Relaxed crystal structures

Sr2H3Br (P-3m1), relaxed in r2SCAN:
{"group": "P-3m1", "cell": {"a": 4.164, "c": 7.223}, "sites": [["Sr", "2d", "1/3", "2/3", 0.1913], ["H", "1a", 0, 0, 0], ["H", "2d", "1/3", "2/3", 0.8481], ["Br", "1b", 0, 0, 0.5]]}

SrBr2 (Pca21), relaxed in r2SCAN:
{"group": "Pca2_1", "cell": {"a": 7.637, "b": 7.316, "c": 7.367}, "sites": [["Sr", "4a", 0.0438, 0.2746, 0.25], ["Br", "4a", 0.3817, 0.0846, 0.1244], ["Br", "4a", 0.25, 0.5555, -0.0094]]}

SrBr2 (Pmn21), relaxed in r2SCAN:
{"group": "Pmn2_1", "cell": {"a": 4.824, "b": 7.431, "c": 5.804}, "sites": [["Sr", "2a", 0, 0.2277, 0], ["Br", "2a", 0, 0.0537, 0.5047], ["Br", "2a", 0, 0.5656, 0.312]]}

Sr6MgH12Br2 (P-3), relaxed in r2SCAN:
{"group": "P-3", "cell": {"a": 9.615, "c": 4.111}, "sites": [["Sr", "6g", 0.0997, 0.3877, 0.2537], ["Mg", "1a", 0, 0, 0], ["H", "6g", 0.0546, 0.624, 0.2496], ["H", "6g", 0.1054, 0.2179, 0.7725], ["Br", "2d", "1/3", "2/3", 0.7529]]}

Sr6CaH12Br2 (P-6), relaxed in r2SCAN:
{"group": "P-6", "cell": {"a": 9.935, "c": 3.987}, "sites": [["Sr", "3j", 0.4045, 0.0998, 0], ["Sr", "3k", 0.1078, 0.7195, 0.5], ["Ca", "1a", 0, 0, 0], ["H", "3j", 0.1177, 0.2607, 0], ["H", "3j", 0.4242, 0.3636, 0], ["H", "3k", 0.0509, 0.4382, 0.5], ["H", "3k", 0.2071, 0.1029, 0.5], ["Br", "1c", "1/3", "2/3", 0], ["Br", "1f", "2/3", "1/3", 0.5]]}

Sr6CaH12Br2 (P-6), relaxed in PBEsol:
{"group": "P-6", "cell": {"a": 9.778, "c": 3.944}, "sites": [["Sr", "3j", 0.4044, 0.0998, 0], ["Sr", "3k", 0.108, 0.7196, 0.5], ["Ca", "1a", 0, 0, 0], ["H", "3j", 0.1199, 0.262, 0], ["H", "3j", 0.4246, 0.3636, 0], ["H", "3k", 0.0519, 0.4394, 0.5], ["H", "3k", 0.2057, 0.0984, 0.5], ["Br", "1c", "1/3", "2/3", 0], ["Br", "1f", "2/3", "1/3", 0.5]]}

Sr6CdH12Br2 (P-3), relaxed in r2SCAN:
{"group": "P-3", "cell": {"a": 9.646, "c": 4.12}, "sites": [["Sr", "6g", 0.1004, 0.3892, 0.2529], ["Cd", "1a", 0, 0, 0], ["H", "6g", 0.0546, 0.6246, 0.2493], ["H", "6g", 0.1085, 0.2227, 0.7669], ["Br", "2d", "1/3", "2/3", 0.752]]}

Sr6ZnH12Br2 (P-3), relaxed in r2SCAN:
{"group": "P-3", "cell": {"a": 9.395, "c": 4.179}, "sites": [["Sr", "6g", 0.0957, 0.3806, 0.2514], ["Zn", "1a", 0, 0, 0], ["H", "6g", 0.054, 0.624, 0.2496], ["H", "6g", 0.0877, 0.2013, 0.7743], ["Br", "2d", "1/3", "2/3", 0.7512]]}

LiSrBr3 (R3c), relaxed in r2SCAN:
{"group": "R3c", "cell": {"a": 7.325, "c": 19.433}, "sites": [["Li", "6a", 0, 0, 0], ["Sr", "6a", 0, 0, 0.2959], ["Br", "18b", 0.0541, 0.3385, 0.0715]]}

LiSrBr3 (P63/mmc), relaxed in r2SCAN:
{"group": "P6_3/mmc", "cell": {"a": 4.56, "c": 17.942}, "sites": [["Li", "2c", "1/3", "2/3", 0.25], ["Sr", "2a", 0, 0, 0], ["Br", "2b", 0, 0, 0.25], ["Br", "4f", "1/3", "2/3", 0.0853]]}

LiSrIBr2 (P63/mmc), relaxed in r2SCAN:
{"group": "P6_3/mmc", "cell": {"a": 5.061, "c": 15.238}, "sites": [["Li", "2c", "1/3", "2/3", 0.25], ["Sr", "2a", 0, 0, 0], ["I", "2b", 0, 0, 0.25], ["Br", "4f", "1/3", "2/3", 0.0757]]}

LiSrBrCl2 (P63/mmc), relaxed in r2SCAN:
{"group": "P6_3/mmc", "cell": {"a": 4.85, "c": 13.576}, "sites": [["Li", "2c", "1/3", "2/3", 0.25], ["Sr", "2a", 0, 0, 0], ["Br", "2b", 0, 0, 0.25], ["Cl", "4f", "1/3", "2/3", 0.0746]]}

NaSrBr3 (P63mc), relaxed in PBEsol:
{"group": "P6_3mc", "cell": {"a": 4.974, "c": 16.152}, "sites": [["Sr", "2a", 0, 0, 0.016], ["Na", "2b", "1/3", "2/3", 0.2481], ["Br", "2a", 0, 0, 0.2168], ["Br", "2b", "1/3", "2/3", 0.0697], ["Br", "2b", "1/3", "2/3", 0.4261]]}

NaSrBrCl2 (P63mc), relaxed in r2SCAN:
{"group": "P6_3mc", "cell": {"a": 4.89, "c": 14.846}, "sites": [["Sr", "2a", 0, 0, 0.011], ["Na", "2b", "1/3", "2/3", 0.2511], ["Br", "2a", 0, 0, 0.2349], ["Cl", "2b", "1/3", "2/3", 0.0682], ["Cl", "2b", "1/3", "2/3", 0.432]]}

NaSrBrCl2 (P63mc), relaxed in PBEsol:
{"group": "P6_3mc", "cell": {"a": 4.843, "c": 14.845}, "sites": [["Sr", "2a", 0, 0, 0.009], ["Na", "2b", "1/3", "2/3", 0.2473], ["Br", "2a", 0, 0, 0.2255], ["Cl", "2b", "1/3", "2/3", 0.0631], ["Cl", "2b", "1/3", "2/3", 0.4286]]}
